Relaxed point defects in InSe (R3m)

Each is one defect in a periodic cell, named by the atoms that it adds and removes. Nearby atoms may have rearranged, and its site needn't be the most stable one. Unless it was free, the lattice is the bulk crystal's, which may come from another functional.

One interstitial H atom (HIn24Se24, charge +1), loosely relaxed in r2SCAN+rVV10:
49
Lattice="-8.0371 2.3201 -8.4172 -2.0093 -8.1204 -8.4172 -10.0464 1.1601 8.4172" pbc="T T T"
In -10.282 -5.965 -14.124
Se -8.013 -4.656 -13.267
Se -12.065 -4.648 -12.745
H -7.951 -4.679 -11.775
Se -4.029 -6.966 -9.724
Se -14.016 -3.47 -9.741
Se -10.014 -3.505 -9.687
Se -6.038 -3.504 -9.669
Se -8.035 -0.037 -9.727
In -16.003 -4.678 -8.521
In -12.038 -4.648 -8.422
In -14.055 -1.17 -8.427
In -10.032 -1.179 -8.42
In -8.031 -4.648 -8.348
In -15.799 -4.782 -5.75
In -3.994 -4.657 -5.638
In -12.007 -4.644 -5.628
In -8.007 -4.637 -5.572
In -14.046 -1.17 -5.643
In -10.042 -1.206 -5.627
In -6.006 -1.163 -5.643
Se -12.041 -0.01 -4.37
Se -8.024 -6.962 -4.317
Se -14.027 -3.482 -4.338
Se -10.031 -3.494 -4.314
Se -5.978 -3.47 -4.35
Se -2.005 -3.485 -4.324
Se -16.034 0.017 -4.339
Se -8.029 -0.045 -4.329
Se -4.007 -0.008 -4.332
Se -12.074 -2.318 -1.308
Se -8.004 -2.308 -1.303
Se -4.006 -2.321 -1.262
Se -14.059 1.116 -1.324
Se -10.05 1.149 -1.265
Se -6.022 1.186 -1.274
Se -10.044 -5.809 -1.222
In -10.035 -3.435 -0.072
In -0.033 -0.045 -0.061
In -14.049 -3.503 -0.009
In -16.067 -0.003 -0.015
In -12.06 -0.016 -0.002
In -8.023 0.002 -0.009
In -4.014 0.005 -0.002
In -10.02 -3.201 2.7
In -12.051 -0.01 2.795
In -7.998 0.027 2.784
In -4.038 0 2.791
Se -10.032 1.151 4.052

One interstitial H atom (HIn64Se64, charge -1), relaxed in r2SCAN+rVV10:
129
Lattice="-16.0742 0 0 -8.0371 -13.9207 0 -8.0371 -4.6402 16.8345" pbc="T T T"
In -24.105 -13.917 2.76
In -20.092 -13.919 2.761
In -16.078 -13.918 2.76
In -12.055 -13.92 2.761
In -22.101 -10.441 2.761
In -18.083 -10.44 2.762
In -14.064 -10.437 2.766
In -10.045 -10.436 2.768
In -20.091 -6.963 2.761
In -16.073 -6.96 2.766
In -12.054 -6.959 2.767
In -8.038 -6.959 2.767
In -18.083 -3.48 2.762
In -14.062 -3.48 2.768
In -10.047 -3.481 2.767
In -6.026 -3.479 2.763
Se -22.099 -12.758 4.037
Se -18.083 -12.758 4.037
Se -14.066 -12.76 4.031
Se -10.042 -12.76 4.03
Se -20.092 -9.28 4.035
Se -16.075 -9.279 4.037
Se -12.055 -9.277 4.04
Se -8.033 -9.279 4.038
Se -18.084 -5.799 4.034
Se -14.063 -5.799 4.039
Se -10.045 -5.798 4.041
Se -6.024 -5.799 4.032
Se -16.073 -2.315 4.032
Se -12.054 -2.315 4.038
Se -8.035 -2.316 4.032
Se -4.016 -2.317 4.034
Se -26.117 -15.075 7.123
Se -22.105 -15.084 7.128
Se -18.083 -15.084 7.127
Se -14.071 -15.077 7.121
Se -24.117 -11.598 7.126
Se -20.097 -11.601 7.116
Se -16.074 -11.599 7.126
Se -12.06 -11.638 7.07
Se -22.106 -8.115 7.125
Se -18.085 -8.115 7.127
Se -14.064 -8.115 7.133
Se -10.052 -8.116 7.132
Se -20.096 -4.642 7.121
Se -16.112 -4.621 7.07
Se -12.058 -4.643 7.135
Se -8.014 -4.625 7.088
In -22.108 -12.763 8.391
In -18.085 -12.762 8.389
In -14.054 -12.758 8.399
In -10.064 -12.755 8.398
In -20.096 -9.28 8.389
In -16.068 -9.274 8.398
In -12.058 -9.329 8.39
In -8.048 -9.274 8.398
In -18.079 -5.788 8.399
In -14.112 -5.773 8.396
In -10.021 -5.784 8.404
In -6.037 -5.79 8.4
In -16.081 -2.335 8.399
In -12.057 -2.33 8.402
In -8.033 -2.332 8.4
In -4.02 -2.318 8.385
H -12.074 -6.963 10.473
In -12.056 -9.053 11.142
In -13.87 -5.909 11.146
In -24.101 -16.292 11.19
In -16.072 -16.278 11.191
In -28.125 -16.235 11.175
In -20.088 -16.24 11.19
In -22.109 -12.762 11.175
In -18.077 -12.763 11.173
In -26.161 -12.722 11.189
In -14.023 -12.724 11.19
In -24.109 -9.274 11.186
In -20.094 -9.273 11.173
In -16.075 -9.278 11.187
In -10.207 -5.89 11.161
In -22.135 -5.778 11.19
In -18.035 -5.778 11.191
Se -26.109 -15.071 12.423
Se -22.105 -15.073 12.443
Se -18.072 -15.071 12.446
Se -14.062 -15.069 12.43
Se -24.109 -11.602 12.442
Se -20.092 -11.598 12.439
Se -16.076 -11.607 12.442
Se -12.056 -11.525 12.439
Se -22.09 -8.113 12.444
Se -18.093 -8.115 12.441
Se -16.013 -4.674 12.44
Se -8.074 -4.659 12.443
Se -20.085 -4.639 12.43
Se -14.126 -8.154 12.534
Se -9.985 -8.145 12.529
Se -12.047 -4.571 12.534
Se -30.137 -17.4 15.528
Se -26.124 -17.4 15.528
Se -22.107 -17.398 15.542
Se -18.08 -17.397 15.543
Se -28.13 -13.924 15.529
Se -24.114 -13.922 15.539
Se -20.093 -13.921 15.539
Se -16.075 -13.922 15.54
Se -26.121 -10.445 15.541
Se -22.103 -10.441 15.54
Se -18.085 -10.441 15.538
Se -14.068 -10.446 15.542
Se -24.107 -6.959 15.544
Se -20.094 -6.96 15.539
Se -16.081 -6.959 15.544
Se -12.058 -6.962 15.537
In -26.127 -15.086 16.807
In -22.104 -15.08 16.812
In -18.084 -15.08 16.815
In -14.062 -15.085 16.806
In -24.112 -11.604 16.812
In -20.094 -11.602 16.812
In -16.077 -11.604 16.813
In -12.057 -11.61 16.808
In -22.101 -8.122 16.814
In -18.088 -8.123 16.813
In -14.069 -8.124 16.809
In -10.047 -8.123 16.808
In -20.094 -4.637 16.806
In -16.083 -4.638 16.808
In -12.057 -4.64 16.807
In -8.03 -4.637 16.808

One interstitial H atom (HIn64Se64, atomic moments summing to 0.6 μB), relaxed in r2SCAN+rVV10:
129
Lattice="-16.0742 0 0 -8.0371 -13.9207 0 -8.0371 -4.6402 16.8345" pbc="T T T"
In -24.106 -13.92 2.768
In -20.092 -13.917 2.763
In -16.075 -13.919 2.768
In -12.055 -13.919 2.764
In -22.098 -10.441 2.762
In -18.085 -10.44 2.763
In -14.064 -10.44 2.766
In -10.044 -10.439 2.768
In -20.09 -6.962 2.771
In -16.074 -6.96 2.766
In -12.053 -6.959 2.766
In -8.037 -6.96 2.767
In -18.083 -3.479 2.763
In -14.063 -3.479 2.768
In -10.046 -3.48 2.767
In -6.027 -3.478 2.765
Se -22.098 -12.757 4.038
Se -18.084 -12.757 4.037
Se -14.063 -12.758 4.037
Se -10.044 -12.759 4.035
Se -20.091 -9.282 4.039
Se -16.074 -9.279 4.034
Se -12.055 -9.278 4.038
Se -8.032 -9.28 4.035
Se -18.079 -5.796 4.037
Se -14.063 -5.8 4.036
Se -10.045 -5.799 4.039
Se -6.027 -5.798 4.036
Se -16.074 -2.32 4.037
Se -12.054 -2.316 4.036
Se -8.036 -2.319 4.037
Se -4.016 -2.318 4.034
Se -26.124 -15.078 7.108
Se -22.1 -15.077 7.12
Se -18.089 -15.078 7.119
Se -14.067 -15.08 7.11
Se -24.108 -11.597 7.118
Se -20.096 -11.6 7.122
Se -16.082 -11.596 7.119
Se -12.061 -11.61 7.133
Se -22.103 -8.121 7.117
Se -18.089 -8.123 7.118
Se -14.08 -8.122 7.136
Se -10.041 -8.116 7.135
Se -20.096 -4.635 7.109
Se -16.088 -4.633 7.131
Se -12.056 -4.63 7.135
Se -8.038 -4.637 7.136
In -24.116 -16.226 8.394
In -20.095 -16.227 8.406
In -16.075 -16.23 8.395
In -26.112 -12.767 8.393
In -22.104 -12.76 8.396
In -18.087 -12.761 8.394
In -14.08 -12.769 8.395
In -24.101 -9.285 8.401
In -20.097 -9.281 8.394
In -16.094 -9.288 8.408
In -12.059 -9.272 8.375
In -18.101 -5.804 8.394
In -14.064 -5.8 8.38
In -10.058 -5.801 8.399
In -6.02 -5.802 8.393
In -4.02 -2.318 8.384
H -12.137 -6.996 10.178
In -28.124 -16.236 11.172
In -24.105 -16.247 11.18
In -20.088 -16.228 11.195
In -16.068 -16.241 11.182
In -22.101 -12.76 11.184
In -18.083 -12.761 11.182
In -26.124 -12.749 11.179
In -14.057 -12.746 11.181
In -24.096 -9.281 11.19
In -20.093 -9.279 11.182
In -16.086 -9.286 11.197
In -12.059 -9.103 11.181
In -13.916 -5.886 11.185
In -22.101 -5.794 11.18
In -18.068 -5.798 11.18
In -10.136 -5.849 11.196
Se -26.117 -15.075 12.445
Se -14.054 -15.072 12.445
Se -12.051 -11.538 12.39
Se -16.023 -4.663 12.394
Se -20.083 -4.633 12.444
Se -8.047 -4.645 12.421
Se -22.107 -15.074 12.455
Se -18.071 -15.073 12.456
Se -24.109 -11.604 12.453
Se -20.091 -11.598 12.452
Se -16.075 -11.61 12.456
Se -22.09 -8.112 12.454
Se -18.093 -8.113 12.455
Se -14.114 -8.146 12.527
Se -9.998 -8.131 12.507
Se -12.043 -4.592 12.513
Se -30.14 -17.401 15.534
Se -26.121 -17.4 15.535
Se -22.107 -17.4 15.544
Se -18.08 -17.399 15.547
Se -28.13 -13.918 15.533
Se -24.112 -13.921 15.54
Se -20.093 -13.921 15.543
Se -16.076 -13.921 15.541
Se -26.124 -10.446 15.544
Se -22.103 -10.44 15.543
Se -18.085 -10.441 15.543
Se -14.065 -10.446 15.548
Se -24.108 -6.957 15.545
Se -20.095 -6.961 15.542
Se -16.08 -6.957 15.546
Se -12.058 -6.961 15.541
In -26.123 -15.082 16.809
In -22.104 -15.081 16.812
In -18.083 -15.081 16.815
In -14.064 -15.082 16.807
In -24.112 -11.604 16.812
In -20.094 -11.602 16.812
In -16.077 -11.604 16.813
In -12.056 -11.607 16.817
In -22.102 -8.121 16.814
In -18.087 -8.122 16.813
In -14.069 -8.123 16.811
In -10.046 -8.123 16.808
In -20.094 -4.64 16.808
In -16.079 -4.639 16.816
In -12.057 -4.64 16.81
In -8.033 -4.639 16.815
